Relaxed structures from a DFT study of a neutral C atom on Ge's site in clean Ge(001)-2×1, strained by −3.0% in its plane

They can include metastable forms and reference structures, such as a clean host or a free molecule. Learned potentials proposed many of the starting structures, and made any amorphous part.

A slab (CGe111H16), relaxed in r2SCAN+rVV10 with the first 32 atoms held:
128
Lattice="10.975 0 0 0 10.975 0 0 0 32.5" pbc="T T F"
H 3.304 0.56 6
H 8.791 0.56 6
H 4.928 2.184 6
H 10.415 2.184 6
H 0.56 3.304 6
H 6.047 3.304 6
H 2.184 4.928 6
H 7.671 4.928 6
H 3.304 6.047 6
H 8.791 6.047 6
H 4.928 7.671 6
H 10.415 7.671 6
H 0.56 8.791 6
H 6.047 8.791 6
H 2.184 10.415 6
H 7.671 10.415 6
Ge 4.116 1.372 7.026
Ge 9.603 1.372 7.026
Ge 1.372 4.116 7.026
Ge 6.859 4.116 7.026
Ge 4.116 6.859 7.026
Ge 9.603 6.859 7.026
Ge 1.372 9.603 7.026
Ge 6.859 9.603 7.026
Ge 0 0 8.47
Ge 5.487 0 8.47
Ge 2.744 2.744 8.47
Ge 8.231 2.744 8.47
Ge 0 5.487 8.47
Ge 5.487 5.487 8.47
Ge 2.744 8.231 8.47
Ge 8.231 8.231 8.47
Ge 1.371 1.372 9.906
Ge 6.86 1.371 9.908
Ge 4.114 4.116 9.908
Ge 9.601 4.118 9.906
Ge 1.373 6.859 9.908
Ge 6.862 6.857 9.906
Ge 4.116 9.603 9.906
Ge 9.602 9.604 9.908
Ge 2.744 0 11.345
Ge 5.487 2.743 11.348
Ge 10.972 2.746 11.344
Ge 0.001 8.232 11.348
Ge 5.49 8.229 11.344
Ge 8.231 0 11.352
Ge 2.744 5.487 11.352
Ge 8.231 5.487 11.354
Ge 4.112 1.371 12.79
Ge 9.605 1.376 12.791
Ge 1.365 4.115 12.79
Ge 6.856 4.112 12.794
Ge 4.123 6.86 12.79
Ge 9.606 6.863 12.794
Ge 1.375 9.604 12.79
Ge 6.858 9.599 12.791
Ge 0.01 0.01 14.23
Ge 2.738 2.745 14.23
Ge 8.227 2.739 14.238
Ge 5.491 5.488 14.24
Ge 10.971 5.487 14.24
Ge 2.749 8.23 14.23
Ge 8.236 8.236 14.238
Ge 5.477 10.965 14.23
Ge 1.377 1.375 15.688
Ge 6.85 1.355 15.67
Ge 4.102 4.119 15.672
Ge 9.59 4.119 15.682
Ge 1.385 6.856 15.672
Ge 6.872 6.856 15.682
Ge 4.11 9.6 15.688
Ge 9.612 9.619 15.67
Ge 2.744 0 17.141
Ge 8.231 0 17.121
Ge 5.47 2.731 17.096
Ge 10.969 2.752 17.119
Ge 2.744 5.487 17.136
Ge 8.231 5.488 17.147
Ge 0.018 8.244 17.096
Ge 5.494 8.223 17.119
Ge 6.824 4.092 18.549
Ge 9.639 6.883 18.549
Ge 4.121 1.376 18.58
Ge 9.583 1.395 18.562
Ge 1.345 4.131 18.575
Ge 4.143 6.844 18.575
Ge 1.367 9.599 18.58
Ge 6.879 9.58 18.563
Ge 5.548 0.014 19.993
Ge 2.714 2.751 20
Ge 8.214 2.773 20.015
Ge 5.482 5.444 20.04
Ge 0.005 5.531 20.04
Ge 2.774 8.224 20.001
Ge 8.248 8.202 20.015
Ge 10.914 10.961 19.993
Ge 1.288 1.39 21.396
Ge 4.201 9.584 21.397
Ge 6.883 1.38 21.486
Ge 4.066 4.094 21.49
Ge 9.426 4.307 21.454
Ge 7.037 6.668 21.454
Ge 1.421 6.881 21.49
Ge 9.579 9.595 21.486
C 8.231 5.487 22.543
Ge 2.744 0 22.778
Ge 10.871 2.848 22.829
Ge 5.592 8.126 22.83
Ge 5.524 2.788 22.91
Ge 10.938 8.187 22.909
Ge 8.231 0 22.99
Ge 2.743 5.487 23
Ge 7.117 4.394 23.879
Ge 9.345 6.582 23.879
Ge 4.127 1.336 24.351
Ge 1.171 4.269 24.416
Ge 4.315 6.706 24.416
Ge 1.359 9.64 24.351
Ge 9.776 1.22 24.451
Ge 6.686 9.757 24.451
Ge 9.023 3.411 25.04
Ge 7.438 7.565 25.038
Ge 2.001 2.139 25.19
Ge 3.486 8.837 25.189
Ge 10.379 5.333 25.829
Ge 6.083 5.644 25.828
Ge 0.475 0.315 26.043
Ge 5.011 10.661 26.043

A slab (CGe111H16), relaxed in r2SCAN+rVV10 with the first 32 atoms held:
128
Lattice="10.975 0 0 0 10.975 0 0 0 32.5" pbc="T T F"
H 3.304 0.56 6
H 8.791 0.56 6
H 4.928 2.184 6
H 10.415 2.184 6
H 0.56 3.304 6
H 6.047 3.304 6
H 2.184 4.928 6
H 7.671 4.928 6
H 3.304 6.047 6
H 8.791 6.047 6
H 4.928 7.671 6
H 10.415 7.671 6
H 0.56 8.791 6
H 6.047 8.791 6
H 2.184 10.415 6
H 7.671 10.415 6
Ge 4.116 1.372 7.026
Ge 9.603 1.372 7.026
Ge 1.372 4.116 7.026
Ge 6.859 4.116 7.026
Ge 4.116 6.859 7.026
Ge 9.603 6.859 7.026
Ge 1.372 9.603 7.026
Ge 6.859 9.603 7.026
Ge 0 0 8.47
Ge 5.487 0 8.47
Ge 2.744 2.744 8.47
Ge 8.231 2.744 8.47
Ge 0 5.487 8.47
Ge 5.487 5.487 8.47
Ge 2.744 8.231 8.47
Ge 8.231 8.231 8.47
Ge 1.371 1.374 9.903
Ge 6.86 1.37 9.909
Ge 4.116 4.115 9.919
Ge 9.602 4.116 9.901
Ge 1.372 6.859 9.909
Ge 6.858 6.86 9.903
Ge 4.115 9.604 9.901
Ge 9.604 9.602 9.913
Ge 2.743 0 11.338
Ge 0.001 2.749 11.339
Ge 8.228 5.485 11.338
Ge 5.486 8.234 11.339
Ge 8.231 0.001 11.357
Ge 5.494 2.736 11.361
Ge 2.739 5.493 11.362
Ge 0.003 8.228 11.356
Ge 4.113 1.355 12.792
Ge 9.61 1.382 12.787
Ge 1.358 4.115 12.798
Ge 6.873 4.117 12.795
Ge 9.596 6.848 12.785
Ge 4.119 6.875 12.794
Ge 1.381 9.609 12.789
Ge 6.851 9.598 12.791
Ge 0.007 0.009 14.224
Ge 2.737 2.733 14.222
Ge 8.261 2.759 14.246
Ge 5.488 5.489 14.222
Ge 10.951 5.482 14.248
Ge 8.218 8.213 14.224
Ge 2.761 8.26 14.247
Ge 5.478 10.955 14.248
Ge 6.857 1.384 15.644
Ge 4.105 4.117 15.644
Ge 1.367 6.875 15.643
Ge 9.592 9.605 15.631
Ge 1.38 1.367 15.685
Ge 9.611 4.115 15.747
Ge 6.855 6.842 15.685
Ge 4.126 9.601 15.749
Ge 5.488 2.761 17.078
Ge 2.726 5.49 17.071
Ge 10.97 8.255 17.07
Ge 8.22 10.972 17.064
Ge 2.753 0.045 17.178
Ge 0.056 2.738 17.174
Ge 8.189 5.48 17.179
Ge 5.492 8.171 17.177
Ge 9.592 1.339 18.519
Ge 9.625 6.883 18.524
Ge 1.36 9.593 18.545
Ge 6.884 9.605 18.536
Ge 4.146 1.466 18.6
Ge 1.465 4.13 18.609
Ge 6.777 4.094 18.62
Ge 4.092 6.752 18.596
Ge 0.011 0.023 19.976
Ge 5.502 0.01 19.957
Ge 8.192 2.672 19.962
Ge 0.011 5.506 19.958
Ge 2.698 8.166 19.963
Ge 8.266 8.249 19.975
Ge 2.98 2.965 20.174
Ge 5.288 5.293 20.179
Ge 1.398 1.509 21.327
Ge 9.533 4.141 21.302
Ge 6.772 6.881 21.312
Ge 4.045 9.626 21.305
C 4.15 4.111 21.448
Ge 6.806 1.372 21.474
Ge 1.424 6.756 21.475
Ge 9.652 9.607 21.493
Ge 2.647 0.016 22.731
Ge 5.319 2.909 22.701
Ge 2.977 5.27 22.712
Ge 8.163 5.538 22.723
Ge 5.467 8.321 22.746
Ge 10.916 2.812 22.758
Ge 0.053 8.167 22.952
Ge 8.234 10.972 22.958
Ge 4.024 1.396 24.191
Ge 6.965 3.977 24.237
Ge 4.161 6.869 24.201
Ge 9.628 1.445 24.316
Ge 1.611 3.899 24.284
Ge 9.528 6.81 24.291
Ge 7.036 9.404 24.38
Ge 1.555 9.453 24.359
Ge 10.444 4.712 25.05
Ge 4.91 10.263 25.036
Ge 0.768 0.608 25.13
Ge 6.257 6.095 25.094
Ge 8.657 3.085 25.914
Ge 3.247 8.512 25.908
Ge 2.475 2.265 25.956
Ge 7.947 7.737 26.009

A slab (CGe111H16), relaxed in r2SCAN+rVV10 with the first 32 atoms held:
128
Lattice="10.975 0 0 0 10.975 0 0 0 32.5" pbc="T T F"
H 3.304 0.56 6
H 8.791 0.56 6
H 4.928 2.184 6
H 10.415 2.184 6
H 0.56 3.304 6
H 6.047 3.304 6
H 2.184 4.928 6
H 7.671 4.928 6
H 3.304 6.047 6
H 8.791 6.047 6
H 4.928 7.671 6
H 10.415 7.671 6
H 0.56 8.791 6
H 6.047 8.791 6
H 2.184 10.415 6
H 7.671 10.415 6
Ge 4.116 1.372 7.026
Ge 9.603 1.372 7.026
Ge 1.372 4.116 7.026
Ge 6.859 4.116 7.026
Ge 4.116 6.859 7.026
Ge 9.603 6.859 7.026
Ge 1.372 9.603 7.026
Ge 6.859 9.603 7.026
Ge 0 0 8.47
Ge 5.487 0 8.47
Ge 2.744 2.744 8.47
Ge 8.231 2.744 8.47
Ge 0 5.487 8.47
Ge 5.487 5.487 8.47
Ge 2.744 8.231 8.47
Ge 8.231 8.231 8.47
Ge 1.371 1.373 9.903
Ge 6.861 1.371 9.909
Ge 4.116 4.115 9.919
Ge 9.603 4.116 9.901
Ge 1.373 6.859 9.909
Ge 6.858 6.86 9.903
Ge 4.115 9.604 9.901
Ge 9.604 9.602 9.913
Ge 2.746 0.003 11.338
Ge 10.973 2.745 11.339
Ge 8.231 5.488 11.338
Ge 5.483 8.231 11.339
Ge 8.23 0 11.357
Ge 5.495 2.737 11.361
Ge 2.739 5.492 11.362
Ge 0.003 8.229 11.356
Ge 4.115 1.358 12.795
Ge 9.608 1.38 12.791
Ge 1.356 4.112 12.794
Ge 6.877 4.118 12.792
Ge 4.117 6.873 12.798
Ge 9.598 6.85 12.789
Ge 1.383 9.61 12.785
Ge 6.849 9.596 12.787
Ge 0.018 0.014 14.224
Ge 2.742 2.743 14.222
Ge 8.252 2.753 14.248
Ge 5.499 5.494 14.221
Ge 10.947 5.471 14.247
Ge 8.223 8.224 14.224
Ge 2.75 8.255 14.248
Ge 5.473 10.946 14.246
Ge 6.847 1.375 15.644
Ge 4.114 4.126 15.644
Ge 1.357 6.865 15.643
Ge 9.602 9.614 15.631
Ge 1.39 1.376 15.685
Ge 9.606 4.105 15.749
Ge 6.864 6.851 15.684
Ge 4.117 9.594 15.747
Ge 8.235 0.012 17.063
Ge 5.47 2.743 17.079
Ge 2.742 5.505 17.07
Ge 10.952 8.236 17.07
Ge 2.751 0.042 17.18
Ge 0.061 2.739 17.177
Ge 8.187 5.477 17.178
Ge 5.494 8.175 17.173
Ge 9.601 1.348 18.536
Ge 9.613 6.871 18.544
Ge 1.348 9.582 18.524
Ge 6.893 9.615 18.518
Ge 4.137 1.454 18.621
Ge 1.481 4.138 18.595
Ge 6.766 4.084 18.6
Ge 4.102 6.765 18.609
Ge 5.561 0.038 19.962
Ge 8.222 2.73 19.958
Ge 0.068 5.533 19.961
Ge 2.726 8.22 19.956
Ge 8.207 8.219 19.975
Ge 10.957 10.94 19.976
Ge 2.936 2.942 20.18
Ge 5.267 5.25 20.173
Ge 1.344 1.463 21.316
Ge 9.577 4.193 21.304
Ge 6.718 6.837 21.325
Ge 4.086 9.677 21.3
C 4.122 4.078 21.447
Ge 6.861 1.424 21.473
Ge 1.478 6.804 21.474
Ge 9.601 9.551 21.492
Ge 2.69 0.071 22.724
Ge 5.325 2.909 22.7
Ge 2.966 5.251 22.711
Ge 8.212 5.592 22.732
Ge 10.877 2.771 22.752
Ge 5.414 8.294 22.758
Ge 0.068 8.176 22.949
Ge 8.236 10.969 22.958
Ge 4.261 1.261 24.237
Ge 1.37 4.065 24.2
Ge 6.847 4.199 24.185
Ge 4.341 6.609 24.283
Ge 6.791 9.57 24.312
Ge 1.431 9.669 24.286
Ge 9.807 1.181 24.387
Ge 9.764 6.672 24.361
Ge 8.956 3.312 25.031
Ge 3.527 8.75 25.046
Ge 2.141 1.965 25.089
Ge 7.633 7.457 25.126
Ge 10.703 4.978 25.907
Ge 5.151 10.538 25.912
Ge 0.505 0.272 26.009
Ge 5.978 5.748 25.952

A slab (CGe111H16), relaxed in r2SCAN+rVV10 with the first 32 atoms held:
128
Lattice="10.975 0 0 0 10.975 0 0 0 32.5" pbc="T T F"
H 3.304 0.56 6
H 8.791 0.56 6
H 4.928 2.184 6
H 10.415 2.184 6
H 0.56 3.304 6
H 6.047 3.304 6
H 2.184 4.928 6
H 7.671 4.928 6
H 3.304 6.047 6
H 8.791 6.047 6
H 4.928 7.671 6
H 10.415 7.671 6
H 0.56 8.791 6
H 6.047 8.791 6
H 2.184 10.415 6
H 7.671 10.415 6
Ge 4.116 1.372 7.026
Ge 9.603 1.372 7.026
Ge 1.372 4.116 7.026
Ge 6.859 4.116 7.026
Ge 4.116 6.859 7.026
Ge 9.603 6.859 7.026
Ge 1.372 9.603 7.026
Ge 6.859 9.603 7.026
Ge 0 0 8.47
Ge 5.487 0 8.47
Ge 2.744 2.744 8.47
Ge 8.231 2.744 8.47
Ge 0 5.487 8.47
Ge 5.487 5.487 8.47
Ge 2.744 8.231 8.47
Ge 8.231 8.231 8.47
Ge 1.372 1.372 9.908
Ge 6.859 1.371 9.907
Ge 4.116 4.116 9.907
Ge 9.603 4.115 9.903
Ge 1.372 6.859 9.907
Ge 6.859 6.859 9.914
Ge 4.115 9.603 9.903
Ge 9.603 9.602 9.907
Ge 5.489 2.745 11.348
Ge 10.974 2.746 11.346
Ge 2.745 5.489 11.349
Ge 10.973 8.23 11.349
Ge 2.746 10.973 11.346
Ge 8.23 10.973 11.349
Ge 8.237 5.482 11.351
Ge 5.482 8.237 11.351
Ge 4.117 1.37 12.788
Ge 9.603 1.373 12.787
Ge 1.371 4.117 12.789
Ge 6.866 4.109 12.794
Ge 4.109 6.866 12.794
Ge 9.608 6.853 12.795
Ge 1.372 9.603 12.787
Ge 6.854 9.608 12.795
Ge -0.001 0 14.226
Ge 5.492 0.016 14.245
Ge 2.735 2.735 14.225
Ge 8.238 2.734 14.244
Ge 0.016 5.492 14.245
Ge 5.494 5.495 14.22
Ge 2.734 8.238 14.244
Ge 8.218 8.217 14.225
Ge 4.117 4.118 15.64
Ge 9.593 9.594 15.647
Ge 1.367 1.366 15.678
Ge 6.868 1.373 15.709
Ge 9.613 4.114 15.675
Ge 1.373 6.869 15.709
Ge 6.854 6.853 15.687
Ge 4.115 9.612 15.675
Ge 2.74 0 17.125
Ge 0.001 2.739 17.125
Ge 5.491 2.793 17.112
Ge 2.791 5.491 17.112
Ge 8.24 5.478 17.121
Ge 5.479 8.239 17.121
Ge 10.927 8.238 17.128
Ge 8.236 10.927 17.128
Ge 9.593 1.346 18.547
Ge 4.134 1.4 18.527
Ge 1.4 4.132 18.528
Ge 1.349 9.592 18.549
Ge 6.849 4.157 18.594
Ge 4.159 6.847 18.593
Ge 9.553 6.872 18.598
Ge 6.873 9.551 18.598
Ge 5.498 0.02 19.955
Ge 8.178 2.685 19.973
Ge 2.829 2.828 19.969
Ge 0.019 5.498 19.956
Ge 2.689 8.176 19.973
Ge 10.948 10.948 19.999
Ge 5.66 5.66 20.125
Ge 8.076 8.075 20.15
Ge 1.416 1.422 21.346
Ge 9.523 4.158 21.3
C 6.852 6.855 21.26
Ge 4.154 9.529 21.3
Ge 6.833 1.339 21.497
Ge 4.2 4.199 21.477
Ge 1.342 6.831 21.496
Ge 9.566 9.564 21.488
Ge 8.033 5.714 22.464
Ge 5.712 8.039 22.463
Ge 10.94 2.803 22.767
Ge 2.793 10.944 22.765
Ge 5.468 2.741 22.947
Ge 2.744 5.466 22.948
Ge 10.97 8.237 22.957
Ge 8.239 10.966 22.959
Ge 7.007 4.155 24.165
Ge 9.363 6.902 24.178
Ge 4.169 7.001 24.16
Ge 6.914 9.353 24.184
Ge 9.559 1.499 24.345
Ge 1.506 9.549 24.347
Ge 3.998 1.436 24.395
Ge 1.449 3.991 24.401
Ge 10.25 4.8 25.016
Ge 4.811 10.238 25.019
Ge 6.203 6.19 25.136
Ge 0.69 0.68 25.187
Ge 8.557 3.2 25.856
Ge 3.21 8.546 25.853
Ge 2.365 2.353 26.05
Ge 7.893 7.879 25.973

A slab (CGe111H16), relaxed in r2SCAN+rVV10 with the first 32 atoms held:
128
Lattice="10.975 0 0 0 10.975 0 0 0 32.5" pbc="T T F"
H 3.304 0.56 6
H 8.791 0.56 6
H 4.928 2.184 6
H 10.415 2.184 6
H 0.56 3.304 6
H 6.047 3.304 6
H 2.184 4.928 6
H 7.671 4.928 6
H 3.304 6.047 6
H 8.791 6.047 6
H 4.928 7.671 6
H 10.415 7.671 6
H 0.56 8.791 6
H 6.047 8.791 6
H 2.184 10.415 6
H 7.671 10.415 6
Ge 4.116 1.372 7.026
Ge 9.603 1.372 7.026
Ge 1.372 4.116 7.026
Ge 6.859 4.116 7.026
Ge 4.116 6.859 7.026
Ge 9.603 6.859 7.026
Ge 1.372 9.603 7.026
Ge 6.859 9.603 7.026
Ge 0 0 8.47
Ge 5.487 0 8.47
Ge 2.744 2.744 8.47
Ge 8.231 2.744 8.47
Ge 0 5.487 8.47
Ge 5.487 5.487 8.47
Ge 2.744 8.231 8.47
Ge 8.231 8.231 8.47
Ge 1.371 1.371 9.908
Ge 6.86 1.372 9.907
Ge 4.116 4.116 9.907
Ge 9.603 4.116 9.903
Ge 1.372 6.859 9.907
Ge 6.859 6.859 9.914
Ge 4.115 9.604 9.903
Ge 9.602 9.602 9.907
Ge 5.489 2.745 11.349
Ge 10.972 2.745 11.346
Ge 2.745 5.489 11.349
Ge -0.001 8.23 11.349
Ge 2.745 10.973 11.346
Ge 8.23 10.974 11.348
Ge 8.237 5.482 11.351
Ge 5.481 8.237 11.35
Ge 4.116 1.371 12.787
Ge 9.601 1.373 12.789
Ge 1.371 4.115 12.786
Ge 6.866 4.11 12.795
Ge 4.11 6.865 12.795
Ge 9.61 6.853 12.795
Ge 1.373 9.601 12.788
Ge 6.852 9.609 12.794
Ge 0.009 0.009 14.225
Ge 5.482 0.01 14.244
Ge 2.744 2.744 14.226
Ge 8.227 2.728 14.246
Ge 0.011 5.481 14.244
Ge 5.501 5.501 14.225
Ge 2.728 8.227 14.245
Ge 8.224 8.225 14.22
Ge 4.124 4.126 15.647
Ge 9.6 9.603 15.64
Ge 1.378 1.377 15.678
Ge 6.849 1.371 15.71
Ge 9.605 4.105 15.675
Ge 1.37 6.851 15.709
Ge 6.866 6.864 15.687
Ge 4.107 9.603 15.675
Ge 2.744 0.003 17.125
Ge 0.005 2.742 17.126
Ge 5.479 2.792 17.128
Ge 2.792 5.484 17.129
Ge 8.241 5.478 17.121
Ge 5.48 8.239 17.121
Ge 10.924 8.228 17.111
Ge 8.228 10.929 17.114
Ge 9.588 1.343 18.531
Ge 4.126 1.394 18.549
Ge 1.398 4.125 18.548
Ge 1.344 9.583 18.525
Ge 6.847 4.165 18.597
Ge 4.169 6.846 18.6
Ge 9.562 6.869 18.594
Ge 6.872 9.56 18.594
Ge 5.542 0.055 19.974
Ge 8.221 2.725 19.957
Ge 2.771 2.77 19.999
Ge 0.058 5.541 19.973
Ge 2.724 8.221 19.955
Ge 10.894 10.887 19.969
Ge 8.06 8.058 20.125
Ge 5.646 5.64 20.15
Ge 1.319 1.329 21.347
Ge 9.558 4.199 21.301
C 6.863 6.868 21.259
Ge 4.185 9.568 21.3
Ge 6.889 1.4 21.497
Ge 4.156 4.151 21.488
Ge 1.406 6.884 21.496
Ge 9.522 9.517 21.477
Ge 8.002 5.691 22.468
Ge 5.675 8.008 22.459
Ge 10.909 2.78 22.765
Ge 2.774 10.932 22.769
Ge 0.005 8.25 22.948
Ge 8.254 10.971 22.947
Ge 5.484 2.748 22.959
Ge 2.754 5.477 22.957
Ge 6.817 4.357 24.18
Ge 9.582 6.701 24.172
Ge 4.364 6.804 24.181
Ge 6.728 9.532 24.153
Ge 1.255 4.141 24.337
Ge 4.189 1.227 24.356
Ge 9.726 1.293 24.4
Ge 1.309 9.722 24.397
Ge 8.919 3.466 25.016
Ge 3.483 8.908 25.018
Ge 7.542 7.5 25.135
Ge 2.079 2.039 25.186
Ge 10.536 5.146 25.856
Ge 5.19 10.492 25.853
Ge 0.391 0.379 26.05
Ge 5.838 5.826 25.973

A slab (CGe111H16), relaxed in r2SCAN+rVV10 with the first 32 atoms held:
128
Lattice="10.975 0 0 0 10.975 0 0 0 32.5" pbc="T T F"
H 3.304 0.56 6
H 8.791 0.56 6
H 4.928 2.184 6
H 10.415 2.184 6
H 0.56 3.304 6
H 6.047 3.304 6
H 2.184 4.928 6
H 7.671 4.928 6
H 3.304 6.047 6
H 8.791 6.047 6
H 4.928 7.671 6
H 10.415 7.671 6
H 0.56 8.791 6
H 6.047 8.791 6
H 2.184 10.415 6
H 7.671 10.415 6
Ge 4.116 1.372 7.026
Ge 9.603 1.372 7.026
Ge 1.372 4.116 7.026
Ge 6.859 4.116 7.026
Ge 4.116 6.859 7.026
Ge 9.603 6.859 7.026
Ge 1.372 9.603 7.026
Ge 6.859 9.603 7.026
Ge 0 0 8.47
Ge 5.487 0 8.47
Ge 2.744 2.744 8.47
Ge 8.231 2.744 8.47
Ge 0 5.487 8.47
Ge 5.487 5.487 8.47
Ge 2.744 8.231 8.47
Ge 8.231 8.231 8.47
Ge 1.373 1.374 9.902
Ge 6.861 1.365 9.912
Ge 4.109 4.118 9.912
Ge 9.611 4.113 9.907
Ge 1.37 6.857 9.908
Ge 6.857 6.867 9.907
Ge 4.118 9.604 9.902
Ge 9.601 9.602 9.908
Ge 2.748 0.003 11.335
Ge 5.491 2.747 11.345
Ge 8.228 5.484 11.332
Ge 10.972 8.229 11.347
Ge 0.017 2.746 11.352
Ge 2.727 5.483 11.363
Ge 5.49 8.248 11.352
Ge 8.226 10.958 11.363
Ge 4.117 1.374 12.78
Ge 9.61 1.372 12.774
Ge 1.368 4.11 12.836
Ge 6.865 4.12 12.782
Ge 4.116 6.866 12.774
Ge 9.591 6.851 12.778
Ge 1.378 9.608 12.77
Ge 6.852 9.601 12.836
Ge 0.008 0.001 14.208
Ge 8.248 2.748 14.214
Ge 5.487 5.496 14.212
Ge 2.752 8.245 14.21
Ge 5.486 0.047 14.261
Ge 2.783 2.736 14.261
Ge 10.921 5.479 14.256
Ge 8.214 8.174 14.257
Ge 1.37 6.859 15.619
Ge 9.599 9.592 15.62
Ge 1.37 1.37 15.664
Ge 6.87 1.446 15.699
Ge 4.188 4.113 15.697
Ge 9.535 4.115 15.735
Ge 6.846 6.787 15.735
Ge 4.118 9.615 15.665
Ge 8.24 -0.001 17.048
Ge 2.746 5.489 17.043
Ge 10.935 8.188 17.041
Ge 2.767 0.029 17.104
Ge 0.002 2.747 17.105
Ge 5.485 8.237 17.106
Ge 5.676 2.927 17.25
Ge 8.036 5.297 17.297
Ge 9.523 1.419 18.508
Ge 4.187 1.451 18.511
Ge 1.397 4.138 18.516
C 6.835 4.096 18.486
Ge 4.149 6.787 18.503
Ge 9.556 6.819 18.514
Ge 1.337 9.573 18.485
Ge 6.886 9.624 18.516
Ge 7.984 2.909 19.729
Ge 5.672 5.276 19.712
Ge 5.499 0.023 19.939
Ge 10.937 0.004 19.922
Ge 0.018 5.514 19.944
Ge 2.703 8.161 19.926
Ge 2.8 2.79 19.958
Ge 8.292 8.28 19.958
Ge 9.524 4.096 21.201
Ge 6.91 6.762 21.197
Ge 1.413 1.351 21.281
Ge 4.1 9.569 21.264
Ge 6.817 1.452 21.383
Ge 4.221 4.149 21.386
Ge 1.346 6.856 21.466
Ge 9.629 9.646 21.465
Ge 10.906 2.688 22.604
Ge 5.478 8.119 22.584
Ge 8.279 5.488 22.729
Ge 2.78 10.953 22.738
Ge 8.204 0.062 22.854
Ge 5.482 2.77 22.948
Ge 2.783 5.493 22.864
Ge 0.001 8.257 22.949
Ge 1.31 4.011 24.141
Ge 6.792 9.495 24.121
Ge 9.534 1.515 24.285
Ge 7.02 4.081 24.329
Ge 4.079 6.989 24.278
Ge 9.409 7.026 24.348
Ge 1.521 9.554 24.344
Ge 3.923 1.518 24.351
Ge 0.675 0.703 25.091
Ge 10.224 4.882 25.07
Ge 6.196 6.209 25.114
Ge 4.721 10.341 25.061
Ge 2.234 2.483 25.905
Ge 7.756 8.016 25.926
Ge 8.642 3.138 25.974
Ge 3.155 8.597 25.962

A slab (CGe111H16), relaxed in r2SCAN+rVV10 with the first 32 atoms held:
128
Lattice="10.975 0 0 0 10.975 0 0 0 32.5" pbc="T T F"
H 3.304 0.56 6
H 8.791 0.56 6
H 4.928 2.184 6
H 10.415 2.184 6
H 0.56 3.304 6
H 6.047 3.304 6
H 2.184 4.928 6
H 7.671 4.928 6
H 3.304 6.047 6
H 8.791 6.047 6
H 4.928 7.671 6
H 10.415 7.671 6
H 0.56 8.791 6
H 6.047 8.791 6
H 2.184 10.415 6
H 7.671 10.415 6
Ge 4.116 1.372 7.026
Ge 9.603 1.372 7.026
Ge 1.372 4.116 7.026
Ge 6.859 4.116 7.026
Ge 4.116 6.859 7.026
Ge 9.603 6.859 7.026
Ge 1.372 9.603 7.026
Ge 6.859 9.603 7.026
Ge 0 0 8.47
Ge 5.487 0 8.47
Ge 2.744 2.744 8.47
Ge 8.231 2.744 8.47
Ge 0 5.487 8.47
Ge 5.487 5.487 8.47
Ge 2.744 8.231 8.47
Ge 8.231 8.231 8.47
Ge 1.372 1.374 9.902
Ge 6.862 1.365 9.912
Ge 4.109 4.117 9.912
Ge 9.61 4.113 9.907
Ge 1.371 6.857 9.908
Ge 6.856 6.867 9.907
Ge 4.117 9.605 9.902
Ge 9.601 9.601 9.908
Ge 2.747 0.005 11.335
Ge 5.491 2.747 11.345
Ge 8.228 5.485 11.332
Ge 10.972 8.228 11.347
Ge 0.016 2.747 11.353
Ge 2.727 5.483 11.363
Ge 5.49 8.248 11.353
Ge 8.227 10.958 11.363
Ge 4.117 1.373 12.78
Ge 9.609 1.372 12.775
Ge 1.369 4.108 12.836
Ge 6.864 4.122 12.782
Ge 9.594 6.848 12.779
Ge 4.116 6.866 12.775
Ge 1.377 9.609 12.77
Ge 6.853 9.599 12.836
Ge 0.014 0.008 14.21
Ge 8.239 2.743 14.213
Ge 5.492 5.503 14.214
Ge 2.744 8.239 14.208
Ge 5.48 0.039 14.261
Ge 2.791 2.743 14.262
Ge 10.917 5.47 14.258
Ge 8.223 8.178 14.256
Ge 1.359 6.857 15.62
Ge 9.602 9.602 15.62
Ge 1.385 1.374 15.665
Ge 6.855 1.445 15.697
Ge 4.19 4.127 15.699
Ge 9.532 4.101 15.735
Ge 6.86 6.791 15.735
Ge 4.114 9.601 15.664
Ge 8.232 0.005 17.042
Ge 2.743 5.499 17.047
Ge 10.929 8.192 17.044
Ge 2.774 0.022 17.105
Ge 0.007 2.741 17.106
Ge 5.491 8.232 17.105
Ge 5.669 2.933 17.253
Ge 8.042 5.292 17.298
Ge 4.194 1.441 18.515
Ge 9.531 1.406 18.504
Ge 1.396 4.142 18.514
C 6.839 4.091 18.487
Ge 4.164 6.78 18.508
Ge 9.563 6.81 18.517
Ge 1.343 9.568 18.486
Ge 6.884 9.628 18.513
Ge 8.021 2.93 19.714
Ge 5.653 5.241 19.731
Ge 2.765 2.756 19.942
Ge 2.749 8.194 19.923
Ge 8.256 8.25 19.945
Ge 10.904 10.934 19.927
Ge 5.537 0.052 19.958
Ge 0.053 5.545 19.958
Ge 9.503 4.173 21.199
Ge 6.83 6.788 21.203
Ge 1.327 1.364 21.267
Ge 4.091 9.65 21.283
Ge 6.895 1.475 21.384
Ge 4.198 4.071 21.385
Ge 1.42 6.882 21.465
Ge 9.603 9.574 21.465
Ge 10.853 2.74 22.596
Ge 5.424 8.169 22.616
Ge 2.717 0.047 22.735
Ge 8.227 5.547 22.726
Ge 8.241 0.036 22.862
Ge 5.518 2.735 22.947
Ge 2.811 5.458 22.858
Ge 0.032 8.228 22.946
Ge 1.267 4.049 24.126
Ge 6.759 9.544 24.143
Ge 9.744 1.309 24.291
Ge 6.85 4.262 24.317
Ge 9.773 6.665 24.346
Ge 4.274 6.767 24.301
Ge 1.345 9.738 24.334
Ge 4.265 1.179 24.352
Ge 2.112 1.974 25.058
Ge 8.97 3.429 25.113
Ge 7.635 7.483 25.067
Ge 3.466 8.888 25.089
Ge 10.759 5.011 25.927
Ge 5.229 10.465 25.907
Ge 0.387 0.388 25.963
Ge 5.912 5.88 25.973
